Relaxed crystal structures

PbNiO3 (Pnma), relaxed in HSE06:
{"group": "Pnma", "cell": {"a": 5.378, "b": 8.037, "c": 5.196}, "sites": [["Pb", "4c", 0.0611, 0.25, 0.9673], ["Ni", "4b", 0, 0, 0.5], ["O", "4c", 0.4265, 0.25, 0.139], ["O", "8d", 0.302, 0.0779, 0.696]]}

NiTiO3 (R3c), relaxed in HSE06:
{"group": "R3c", "cell": {"a": 5.014, "c": 13.8}, "sites": [["Ni", "6a", 0, 0, 0.289], ["Ti", "6a", 0, 0, -0.0038], ["O", "18b", 0.0376, 0.3451, 0.0565]]}

PbNiO3 (R-3), relaxed in HSE06:
{"group": "R-3", "cell": {"a": 5.387, "c": 14.182}, "sites": [["Ni", "6c", 0, 0, 0.15], ["Pb", "6c", 0, 0, 0.3613], ["O", "18f", -0.0111, 0.2912, 0.2479]]}

Ni(IO3)2 (P3), relaxed in r2SCAN:
{"group": "P3", "cell": {"a": 5.52, "c": 4.831}, "sites": [["Ni", "1a", 0, 0, 0.085], ["I", "1b", "1/3", "2/3", 0.0368], ["I", "1c", "2/3", "1/3", 0.5013], ["O", "3d", 0.2462, 0.345, 0.8491], ["O", "3d", 0.733, 0.6476, 0.3157]]}

NiHfO3 (R3c), relaxed in HSE06:
{"group": "R3c", "cell": {"a": 5.216, "c": 14.293}, "sites": [["Ni", "6a", 0, 0, 0.292], ["Hf", "6a", 0, 0, -0.0052], ["O", "18b", 0.0303, 0.3617, 0.0592]]}

LaNiO3 (R-3), relaxed in HSE06:
{"group": "R-3", "cell": {"a": 5.468, "c": 13.051}, "sites": [["La", "6c", 0, 0, 0.2494], ["Ni", "3a", 0, 0, 0], ["Ni", "3b", 0, 0, 0.5], ["O", "18f", 0.5651, 0.0156, 0.2522]]}
